Relaxed crystal structures

Hf2AuSb3 (P-4m2), relaxed in r2SCAN:
{"group": "P-4m2", "cell": {"a": 3.983, "c": 8.576}, "sites": [["Hf", "2g", 0, 0.5, 0.2681], ["Au", "1a", 0, 0, 0], ["Sb", "1b", 0.5, 0.5, 0], ["Sb", "2g", 0, 0.5, 0.6232]]}

Hf2GaSb3 (P-4m2), relaxed in r2SCAN:
{"group": "P-4m2", "cell": {"a": 3.908, "c": 8.686}, "sites": [["Hf", "2g", 0, 0.5, 0.2605], ["Ga", "1a", 0, 0, 0], ["Sb", "1b", 0.5, 0.5, 0], ["Sb", "2g", 0, 0.5, 0.6151]]}

Hf2VAl3 (R-3m), relaxed in r2SCAN:
{"group": "R-3m", "cell": {"a": 5.273, "c": 12.962}, "sites": [["Hf", "6c", 0, 0, 0.3723], ["V", "3a", 0, 0, 0], ["Al", "9d", 0.5, 0, 0.5]]}

Hf2VAl3 (R-3m), relaxed in PBEsol:
{"group": "R-3m", "cell": {"a": 5.233, "c": 12.835}, "sites": [["Hf", "6c", 0, 0, 0.3715], ["V", "3a", 0, 0, 0], ["Al", "9d", 0.5, 0, 0.5]]}

CaHf2Ir3 (P4/mmm), relaxed in r2SCAN:
{"group": "P4/mmm", "cell": {"a": 3.214, "c": 10.696}, "sites": [["Ca", "1a", 0, 0, 0], ["Hf", "2g", 0, 0, 0.3376], ["Ir", "1d", 0.5, 0.5, 0.5], ["Ir", "2h", 0.5, 0.5, 0.2005]]}

CaHf2Ir3 (P-3m1), relaxed in r2SCAN:
{"group": "P-3m1", "cell": {"a": 4.632, "c": 5.811}, "sites": [["Ca", "1a", 0, 0, 0], ["Hf", "2d", "1/3", "2/3", 0.6694], ["Ir", "1b", 0, 0, 0.5], ["Ir", "2d", "1/3", "2/3", 0.2028]]}

CaHf2OsIr2 (P-3m1), relaxed in r2SCAN:
{"group": "P-3m1", "cell": {"a": 4.611, "c": 5.763}, "sites": [["Ca", "1a", 0, 0, 0], ["Hf", "2d", "1/3", "2/3", 0.6681], ["Os", "1b", 0, 0, 0.5], ["Ir", "2d", "1/3", "2/3", 0.1872]]}

ScHf2Ir3 (P4/mmm), relaxed in r2SCAN:
{"group": "P4/mmm", "cell": {"a": 3.109, "c": 10.623}, "sites": [["Sc", "1a", 0, 0, 0], ["Hf", "2g", 0, 0, 0.3296], ["Ir", "1d", 0.5, 0.5, 0.5], ["Ir", "2h", 0.5, 0.5, 0.1676]]}
